Relaxed surfaces of Co4SbTe7 (P3m1)

Miller indices refer to the conventional cell with roughly a = 7.5 Å, c = 5.5 Å. A slab's termination, or an adsorbate's site, needn't be the most stable one. Unless it was free, the lattice is the bulk crystal's, which may come from another functional.

A (0001) slab (8 Co, 2 Sb and 14 Te atoms), relaxed in RPBE with the first 8 atoms held:
24
Lattice="7.4846 0 0 -3.7423 6.4819 0 0 0 22.6007" pbc="T T F"
Te 1.896 1.095 9.817
Te 5.589 1.095 9.817
Te 3.742 4.293 9.817
Te 0 4.321 9.965
Te 0 2.147 12.636
Te -1.883 5.408 12.636
Te 1.883 5.408 12.636
Sb 3.742 2.161 12.705
Te 0 2.132 7.026
Te -1.896 5.416 7.026
Te 1.896 5.416 7.026
Sb 3.742 2.161 7.279
Co 0 0 8.479
Co -1.749 3.312 8.483
Co 1.749 3.312 8.483
Co 0 6.341 8.483
Co 0 0 14.009
Co -1.758 3.306 14.055
Co 1.758 3.306 14.055
Co 0 6.352 14.055
Te 1.878 1.084 15.362
Te 5.606 1.084 15.362
Te 3.742 4.313 15.362
Te 0 4.321 15.618

A (0001) slab with C added as an adsorbate (1 C, 8 Co, 2 Sb and 14 Te atoms), relaxed in RPBE with the first 12 atoms held:
25
Lattice="7.4846 0 0 -3.7423 6.4819 0 0 0 22.6007" pbc="T T F"
Te 0 4.321 5.733
Te 1.878 1.084 5.989
Te 5.606 1.084 5.989
Te 3.742 4.313 5.989
Co 0 0 7.342
Co -1.758 3.306 7.295
Co 1.758 3.306 7.295
Co 0 6.352 7.295
Sb 3.742 2.161 8.645
Te 0 2.147 8.715
Te -1.883 5.408 8.715
Te 1.883 5.408 8.715
Te 0.212 4.174 11.581
Te 2.207 0.827 12.154
Te 4.106 4.116 12.153
Te 5.936 0.867 12.336
Co 1.932 3.179 13.041
Co -1.302 3.229 13.422
Co 0.271 5.957 13.425
Co -3.348 6.227 13.633
C 2.566 2.812 14.753
Sb 4.45 1.725 15.001
Te 0.524 1.948 15.024
Te 2.294 5.014 15.025
Te -1.519 5.17 15.051

A (0001) slab with CH3 added as an adsorbate (1 C, 8 Co, 3 H, 2 Sb and 14 Te atoms), relaxed in RPBE with the first 12 atoms held:
28
Lattice="7.4846 0 0 -3.7423 6.4819 0 0 0 22.6007" pbc="T T F"
Te 0 4.321 5.733
Te 1.878 1.084 5.989
Te 5.606 1.084 5.989
Te 3.742 4.313 5.989
Co 0 0 7.342
Co -1.758 3.306 7.295
Co 1.758 3.306 7.295
Co 0 6.352 7.295
Sb 3.742 2.161 8.645
Te 0 2.147 8.715
Te -1.883 5.408 8.715
Te 1.883 5.408 8.715
Te 0.001 4.322 11.702
Te 1.88 1.085 11.843
Te 5.608 1.086 11.843
Te 3.745 4.314 11.843
Co 0.001 0.001 13.179
Co -1.781 3.294 13.193
Co 1.784 3.294 13.192
Co 0.002 6.38 13.191
Sb 3.744 2.162 14.425
Te 0.002 2.136 14.62
Te -1.891 5.416 14.62
Te 1.895 5.415 14.62
C 3.746 2.161 16.639
H 4.614 1.59 16.983
H 2.816 1.695 16.982
H 3.806 3.199 16.984

A (0001) slab with CH3 added as an adsorbate (1 C, 8 Co, 3 H, 2 Sb and 14 Te atoms), relaxed in RPBE with the first 12 atoms held:
28
Lattice="7.4846 0 0 -3.7423 6.4819 0 0 0 22.6007" pbc="T T F"
Te 0 4.321 5.733
Te 1.878 1.084 5.989
Te 5.606 1.084 5.989
Te 3.742 4.313 5.989
Co 0 0 7.342
Co -1.758 3.306 7.295
Co 1.758 3.306 7.295
Co 0 6.352 7.295
Sb 3.742 2.161 8.645
Te 0 2.147 8.715
Te -1.883 5.408 8.715
Te 1.883 5.408 8.715
Te 0.017 4.326 11.643
Te 1.921 1.134 11.964
Te 5.594 1.135 11.963
Te 3.757 4.425 11.952
Co 0.015 6.293 13.218
Co 0.015 0.058 13.339
Co -1.792 3.421 13.25
Co 1.824 3.419 13.252
Sb 3.756 2.179 14.445
Te 0.015 2.261 14.536
Te -1.879 5.468 14.748
Te 1.91 5.467 14.747
C 0.006 2.325 16.744
H 0.365 3.313 17.048
H 0.673 1.532 17.096
H -1.024 2.155 17.072

A (0001) slab (8 Co, 2 Sb and 14 Te atoms), relaxed in RPBE with the first 12 atoms held:
24
Lattice="7.4846 0 0 -3.7423 6.4819 0 0 0 22.6007" pbc="T T F"
Te 0 4.321 5.733
Te 1.878 1.084 5.989
Te 5.606 1.084 5.989
Te 3.742 4.313 5.989
Co 0 0 7.342
Co -1.758 3.306 7.295
Co 1.758 3.306 7.295
Co 0 6.352 7.295
Sb 3.742 2.161 8.645
Te 0 2.147 8.715
Te -1.883 5.408 8.715
Te 1.883 5.408 8.715
Te 0.001 4.322 11.596
Te 1.86 1.074 11.997
Te 5.627 1.074 11.997
Te 3.743 4.336 11.997
Co -1.674 3.355 13.225
Co 1.676 3.355 13.225
Co 0.001 6.256 13.225
Co 0.001 0.001 13.369
Sb 3.743 2.161 14.384
Te 0.001 2.167 14.761
Te -1.865 5.399 14.761
Te 1.867 5.399 14.761
